Relaxed structures from a DFT study of a 5-layer stack of MoS2 in AbA BaB AcA CaC AcA stacking; sites lettered from the bottom, anions in capitals

They can include metastable forms, forms that only their symmetry keeps from distorting, and reference structures, such as a clean host or a free molecule. Many lattices were held, and may come from another functional.

A free-standing sheet (5 Mo and 10 S atoms), relaxed in r2SCAN+rVV10:
15
Lattice="2.7463 -1.5856 0 2.7463 1.5856 0 0 0 43" pbc="T T F"
S 0 0 7.494
Mo 1.831 0 9.053
S 0 0 10.612
S 1.831 0 13.728
Mo 0 0 15.287
S 1.831 0 16.846
S 0 0 19.934
Mo 3.662 0 21.491
S 0 0 23.051
S 3.662 0 26.158
Mo 0 0 27.717
S 3.662 0 29.276
S 0 0 32.392
Mo 3.662 0 33.951
S 0 0 35.51

A free-standing sheet (5 Mo and 10 S atoms), relaxed in rev-vdW-DF2:
15
Lattice="2.7394 -1.5816 0 2.7394 1.5816 0 0 0 43" pbc="T T F"
S 0 0 7.575
Mo 1.826 0 9.146
S 0 0 10.719
S 1.826 0 13.759
Mo 0 0 15.332
S 1.826 0 16.904
S 0 0 19.918
Mo 3.653 0 21.489
S 0 0 23.062
S 3.653 0 26.101
Mo 0 0 27.674
S 3.653 0 29.246
S 0 0 32.287
Mo 3.653 0 33.86
S 0 0 35.43

A free-standing sheet (5 Mo and 10 S atoms), relaxed in optB86b-vdW:
15
Lattice="2.7376 -1.5805 0 2.7376 1.5805 0 0 0 43" pbc="T T F"
S 0 0 7.527
Mo 1.825 0 9.099
S 0 0 10.672
S 1.825 0 13.731
Mo 0 0 15.303
S 1.825 0 16.876
S 0 0 19.923
Mo 3.65 0 21.495
S 0 0 23.068
S 3.65 0 26.126
Mo 0 0 27.699
S 3.65 0 29.272
S 0 0 32.33
Mo 3.65 0 33.904
S 0 0 35.475

A free-standing sheet (5 Mo and 10 S atoms), relaxed in LDA:
15
Lattice="2.7023 -1.5602 0 2.7023 1.5602 0 0 0 43" pbc="T T F"
S 0 0 7.875
Mo 1.802 0 9.431
S 0 0 10.991
S 1.802 0 13.917
Mo 0 0 15.475
S 1.802 0 17.034
S 0 0 19.928
Mo 3.603 0 21.486
S 0 0 23.046
S 3.603 0 25.972
Mo 0 0 27.531
S 3.603 0 29.09
S 0 0 32.016
Mo 3.603 0 33.576
S 0 0 35.132
